Relaxed point defects in CdPt3 (Pm-3m)

Each is one defect in a periodic cell, named by the atoms that it adds and removes. Nearby atoms may have rearranged, and its site needn't be the most stable one. Unless it was free, the lattice is the bulk crystal's, which may come from another functional.

One Pt vacancy (Cd12Pt35), relaxed in r2SCAN:
47
Lattice="4.0037 8.0074 4.0037 4.0037 4.0037 -8.0074 -8.0074 4.0037 4.0037" pbc="T T T"
Cd 3.998 4.13 -7.874
Cd 4.009 7.881 -4.137
Pt 1.989 2.035 -4.022
Pt -2.015 6.041 -3.97
Pt 1.946 5.997 -4.038
Cd 0 8.007 -4.004
Pt 6.006 10.009 -4.004
Pt 0.002 2.006 -1.955
Pt -1.987 4.005 -1.957
Pt 2.002 4.004 -2.002
Pt 4.002 6.001 -2.049
Pt -4.014 6.054 -2
Pt -1.947 8.037 -1.99
Pt 2.023 7.973 -2.028
Pt 0.048 10.004 -2
Pt 3.976 9.958 -2.035
Pt -1.932 11.982 -1.998
Pt 2.002 12.011 -2.002
Pt 5.936 12.04 -2.005
Pt 0.01 5.953 -1.939
Cd -4.011 8.126 -0.124
Pt -2.002 6.006 0
Pt 2.015 5.973 0.018
Cd 0.045 7.985 0.019
Cd 4.004 8.007 0
Pt -1.944 10.003 -0.04
Pt 2.01 10.001 0.015
Cd 0.031 12.031 0.026
Cd 3.969 11.999 0.01
Cd 0.008 3.885 0.124
Pt -4.014 6.058 1.939
Pt -6.027 4.038 2.028
Pt -2.057 3.974 1.99
Pt 0.01 5.957 2
Pt -2.017 8.006 1.957
Pt 2.03 8.008 2.039
Pt 0 10.009 2.002
Pt -2.03 12.011 1.964
Pt -5.95 6.014 4.038
Pt -1.989 5.97 3.97
Cd -3.969 8.019 3.994
Cd -0.031 7.987 3.978
Pt -2.01 10.018 3.989
Pt 1.944 10.015 4.044
Cd -0.045 12.033 3.984
Pt -0.048 10.015 6.004
Pt -3.976 10.06 6.039
